Relaxed structures from a DFT study of interstitial Si in Si3N4 (P63/m)

They can include metastable forms, forms that only their symmetry keeps from distorting, and reference structures, such as a clean host or a free molecule. Many lattices were held, and may come from another functional. Learned potentials proposed many of the starting structures, and made any amorphous part.

A supercell with the defect (48 N and 37 Si atoms, charge +3, net moment 1 μB), relaxed in HSE06:
85
Lattice="3.8027 -6.5865 -5.8122 3.8027 6.5865 -5.8122 7.6055 0 5.8122" pbc="T T T"
N 9.915 -0.151 -9.569
N 6.192 -1.987 -9.436
N 6.574 2.181 -9.43
N 8.592 -2.145 -8.018
Si 5.369 -1.53 -7.985
Si 10.006 -1.178 -8.001
N 5.221 0.193 -7.977
Si 7.364 2.697 -7.971
N 9.996 -0.201 -6.578
Si 7.817 -2.618 -6.54
N 6.2 -2.021 -6.534
Si 5.183 1.146 -6.534
Si 9.818 1.524 -6.529
N 6.571 2.201 -6.523
N 5.12 -4.665 -5.085
Si 3.511 -3.873 -5.083
N 3.806 -2.19 -5.064
N 11.386 -2.206 -5.108
N 8.622 -2.144 -5.098
Si 5.392 -1.516 -5.084
Si 12.972 -1.539 -5.085
Si 10.032 -1.137 -5.098
N 5.221 0.199 -5.083
N 12.809 0.189 -5.077
N 8.994 1.983 -5.081
Si 7.396 2.656 -5.082
N 7.765 4.367 -5.084
N 4.695 4.497 -5.08
Si 4.728 6.238 -5.083
N 7.617 -4.361 -3.657
Si 6.017 -4.902 -3.592
Si 7.84 -2.627 -3.641
N 6.221 -2.003 -3.634
N 2.381 -0.212 -3.598
N 10.012 -0.199 -3.642
Si 12.781 1.134 -3.617
Si 5.18 1.153 -3.649
Si 9.826 1.521 -3.626
N 3.792 2.179 -3.629
N 6.57 2.194 -3.639
N 11.42 2.189 -3.618
Si 3.953 3.879 -3.621
N 5.162 -4.585 -2.164
Si 11.166 -3.91 -2.187
N 8.664 -2.192 -2.198
N 11.394 -2.209 -2.18
Si 5.415 -1.518 -2.182
Si 2.411 -1.174 -2.165
Si 10.04 -1.143 -2.186
N 5.186 0.205 -2.182
N 8.983 1.983 -2.18
Si 7.399 2.664 -2.195
N 7.591 4.398 -2.242
Si 9.194 5.058 -2.185
N 3.81 -2.167 -2.113
N 6.332 -1.94 -0.761
Si 5.185 1.193 -0.785
Si 2.217 1.685 -0.767
Si 8.964 -5.454 -0.714
N 7.606 -4.399 -0.741
N 10.372 -4.431 -0.732
Si 7.894 -2.701 -0.742
N 9.998 -0.209 -0.723
Si 9.807 1.509 -0.727
N 6.592 2.147 -0.725
N 3.819 2.231 -0.728
N 11.404 2.177 -0.709
Si 11.573 3.871 -0.733
N 10.008 4.614 -0.738
N 2.31 -0.15 -0.597
N 8.668 -2.209 0.733
Si 5.591 -1.665 0.723
Si 10.035 -1.143 0.734
Si 3.357 -0.689 0.726
N 4.968 0.128 0.718
N 8.975 1.965 0.725
Si 7.4 2.673 0.718
Si 7.886 -2.702 2.199
N 6.325 -1.941 2.21
Si 5.176 1.183 2.225
Si 9.802 1.509 2.167
N 6.588 2.128 2.154
N 5.161 0.195 3.622
N 8.957 1.972 3.621
N 8.639 -2.181 3.678

A supercell with the defect (48 N and 37 Si atoms, charge +3, net moment 1 μB), relaxed in PBEsol:
85
Lattice="3.8027 -6.5865 -5.8122 3.8027 6.5865 -5.8122 7.6055 0 5.8122" pbc="T T T"
N 9.902 -0.132 -9.559
N 6.212 -1.995 -9.438
N 6.561 2.176 -9.429
N 8.61 -2.142 -8.017
Si 5.381 -1.548 -7.986
Si 10.016 -1.156 -8.005
N 5.223 0.176 -7.977
Si 7.346 2.703 -7.969
N 10 -0.185 -6.575
Si 7.837 -2.626 -6.541
N 6.206 -2.049 -6.533
Si 5.177 1.131 -6.534
Si 9.81 1.54 -6.528
N 6.554 2.2 -6.521
N 5.102 -4.664 -5.086
Si 3.49 -3.869 -5.084
N 3.807 -2.189 -5.064
N 11.39 -2.204 -5.107
N 8.636 -2.14 -5.098
Si 12.985 -1.554 -5.084
Si 5.4 -1.535 -5.083
Si 10.044 -1.123 -5.098
N 5.226 0.182 -5.084
N 12.808 0.177 -5.079
N 8.985 1.999 -5.08
Si 7.378 2.658 -5.079
N 7.749 4.363 -5.079
N 4.738 4.505 -5.081
Si 4.674 6.273 -5.084
N 7.62 -4.363 -3.66
Si 6.01 -4.885 -3.589
Si 7.857 -2.633 -3.642
N 6.226 -2.027 -3.633
N 2.386 -0.195 -3.601
N 10.018 -0.184 -3.641
Si 5.173 1.138 -3.648
Si 12.773 1.121 -3.617
Si 9.821 1.537 -3.627
N 3.797 2.179 -3.632
N 6.555 2.192 -3.634
N 11.421 2.19 -3.62
Si 3.984 3.879 -3.625
N 5.149 -4.57 -2.16
Si 11.151 -3.91 -2.19
N 8.68 -2.191 -2.199
N 11.396 -2.209 -2.182
Si 5.419 -1.535 -2.181
Si 2.418 -1.15 -2.161
Si 10.051 -1.129 -2.186
N 5.181 0.188 -2.184
N 8.978 2 -2.182
Si 7.385 2.669 -2.191
N 7.592 4.4 -2.237
Si 9.203 5.043 -2.184
N 3.807 -2.164 -2.111
N 6.341 -1.943 -0.76
Si 5.182 1.173 -0.781
Si 2.212 1.703 -0.77
Si 8.952 -5.466 -0.719
N 7.604 -4.397 -0.741
N 10.36 -4.439 -0.735
Si 7.908 -2.7 -0.742
N 10.004 -0.194 -0.723
Si 9.805 1.526 -0.729
N 6.585 2.14 -0.723
N 3.825 2.227 -0.728
N 11.409 2.177 -0.71
Si 11.603 3.871 -0.73
N 10.03 4.61 -0.735
N 2.297 -0.131 -0.608
N 8.686 -2.209 0.732
Si 5.583 -1.676 0.724
Si 10.045 -1.128 0.735
Si 3.324 -0.691 0.727
N 4.962 0.115 0.717
N 8.972 1.983 0.721
Si 7.389 2.675 0.718
Si 7.901 -2.702 2.198
N 6.336 -1.943 2.211
Si 5.169 1.166 2.218
Si 9.799 1.528 2.164
N 6.581 2.119 2.151
N 5.149 0.18 3.62
N 8.949 1.986 3.614
N 8.656 -2.18 3.675

A supercell with the defect (48 N and 37 Si atoms, charge +3, net moment 1 μB), relaxed in RPBE:
85
Lattice="3.8027 -6.5865 -5.8122 3.8027 6.5865 -5.8122 7.6055 0 5.8122" pbc="T T T"
N 9.902 -0.136 -9.556
N 6.21 -1.993 -9.438
N 6.564 2.175 -9.429
N 8.605 -2.14 -8.017
Si 5.379 -1.545 -7.986
Si 10.014 -1.16 -8.003
N 5.228 0.179 -7.978
Si 7.349 2.701 -7.97
N 9.995 -0.188 -6.575
Si 7.833 -2.622 -6.541
N 6.205 -2.043 -6.533
Si 5.18 1.132 -6.535
Si 9.809 1.536 -6.529
N 6.558 2.198 -6.521
N 5.104 -4.665 -5.086
Si 3.492 -3.869 -5.084
N 3.806 -2.188 -5.064
N 11.388 -2.206 -5.108
N 8.631 -2.136 -5.098
Si 12.982 -1.551 -5.085
Si 5.4 -1.531 -5.083
Si 10.04 -1.125 -5.098
N 5.231 0.185 -5.085
N 12.806 0.179 -5.078
N 8.984 1.991 -5.08
Si 7.381 2.654 -5.079
N 7.75 4.361 -5.079
N 4.741 4.501 -5.081
Si 4.676 6.27 -5.084
N 7.62 -4.362 -3.66
Si 6.012 -4.889 -3.588
Si 7.853 -2.63 -3.641
N 6.226 -2.02 -3.632
N 2.381 -0.198 -3.601
N 10.013 -0.187 -3.641
Si 5.176 1.14 -3.648
Si 12.774 1.123 -3.617
Si 9.82 1.533 -3.627
N 3.797 2.179 -3.632
N 6.559 2.19 -3.634
N 11.419 2.191 -3.619
Si 3.98 3.88 -3.626
N 5.149 -4.576 -2.16
Si 11.153 -3.912 -2.19
N 8.675 -2.189 -2.199
N 11.395 -2.21 -2.183
Si 5.419 -1.53 -2.181
Si 2.416 -1.155 -2.163
Si 10.048 -1.132 -2.186
N 5.184 0.191 -2.185
N 8.978 1.995 -2.182
Si 7.387 2.666 -2.191
N 7.592 4.399 -2.236
Si 9.202 5.047 -2.184
N 3.808 -2.164 -2.112
N 6.343 -1.932 -0.759
Si 5.183 1.176 -0.782
Si 2.214 1.699 -0.77
Si 8.953 -5.463 -0.717
N 7.603 -4.396 -0.741
N 10.363 -4.441 -0.734
Si 7.904 -2.698 -0.742
N 9.998 -0.197 -0.723
Si 9.804 1.522 -0.729
N 6.59 2.135 -0.722
N 3.825 2.228 -0.728
N 11.408 2.176 -0.71
Si 11.599 3.871 -0.73
N 10.028 4.613 -0.735
N 2.298 -0.134 -0.61
N 8.682 -2.208 0.732
Si 5.584 -1.67 0.725
Si 10.041 -1.13 0.735
Si 3.326 -0.693 0.727
N 4.964 0.119 0.717
N 8.971 1.976 0.721
Si 7.392 2.672 0.718
Si 7.897 -2.7 2.198
N 6.337 -1.932 2.211
Si 5.171 1.168 2.219
Si 9.799 1.524 2.164
N 6.586 2.113 2.152
N 5.152 0.183 3.622
N 8.949 1.98 3.615
N 8.652 -2.178 3.675

A supercell with the defect (48 N and 37 Si atoms, charge +3, net moment 1 μB), relaxed in r2SCAN:
85
Lattice="3.8027 -6.5865 -5.8122 3.8027 6.5865 -5.8122 7.6055 0 5.8122" pbc="T T T"
N 9.914 -0.148 -9.567
N 6.193 -1.989 -9.435
N 6.573 2.181 -9.431
N 8.595 -2.144 -8.019
Si 5.37 -1.53 -7.984
Si 10.008 -1.175 -8.002
N 5.222 0.192 -7.98
Si 7.362 2.696 -7.971
N 9.996 -0.199 -6.577
Si 7.819 -2.618 -6.541
N 6.2 -2.022 -6.533
Si 5.183 1.143 -6.536
Si 9.816 1.525 -6.529
N 6.568 2.2 -6.522
N 5.121 -4.659 -5.085
Si 3.509 -3.872 -5.083
N 3.805 -2.189 -5.064
N 11.385 -2.208 -5.106
N 8.622 -2.142 -5.1
Si 5.392 -1.518 -5.082
Si 12.969 -1.541 -5.083
Si 10.032 -1.135 -5.098
N 5.221 0.197 -5.085
N 12.805 0.188 -5.08
N 8.992 1.982 -5.081
Si 7.395 2.654 -5.08
N 7.761 4.366 -5.081
N 4.703 4.495 -5.08
Si 4.716 6.24 -5.087
N 7.618 -4.36 -3.655
Si 5.179 1.151 -3.651
Si 6.018 -4.901 -3.591
Si 7.843 -2.625 -3.642
N 6.223 -2.003 -3.633
N 2.381 -0.21 -3.598
N 10.013 -0.196 -3.641
Si 12.781 1.133 -3.621
Si 9.827 1.523 -3.627
N 3.793 2.179 -3.631
N 6.568 2.193 -3.637
N 11.42 2.192 -3.62
Si 3.958 3.879 -3.622
N 5.16 -4.584 -2.164
Si 11.166 -3.91 -2.186
N 8.665 -2.19 -2.198
N 11.394 -2.208 -2.179
Si 5.416 -1.52 -2.183
Si 2.412 -1.17 -2.163
Si 10.04 -1.14 -2.185
N 5.184 0.203 -2.184
N 8.983 1.984 -2.182
Si 7.398 2.662 -2.193
N 7.591 4.396 -2.236
Si 9.196 5.056 -2.182
N 3.809 -2.168 -2.116
N 6.332 -1.937 -0.759
Si 5.186 1.189 -0.785
Si 2.216 1.689 -0.767
Si 8.962 -5.455 -0.717
N 7.605 -4.397 -0.74
N 10.371 -4.433 -0.731
Si 7.893 -2.699 -0.742
N 9.999 -0.208 -0.722
Si 9.806 1.508 -0.728
N 6.593 2.142 -0.723
N 3.82 2.231 -0.729
N 11.404 2.177 -0.712
Si 11.577 3.87 -0.733
N 10.01 4.612 -0.735
N 2.311 -0.147 -0.6
N 8.67 -2.207 0.732
Si 5.589 -1.662 0.725
Si 10.035 -1.14 0.735
Si 3.351 -0.691 0.728
N 4.966 0.128 0.719
N 8.975 1.966 0.723
Si 7.401 2.67 0.72
Si 7.887 -2.699 2.198
N 6.326 -1.938 2.211
Si 5.176 1.181 2.224
Si 9.801 1.51 2.166
N 6.589 2.124 2.156
N 5.158 0.193 3.622
N 8.957 1.974 3.619
N 8.64 -2.18 3.677
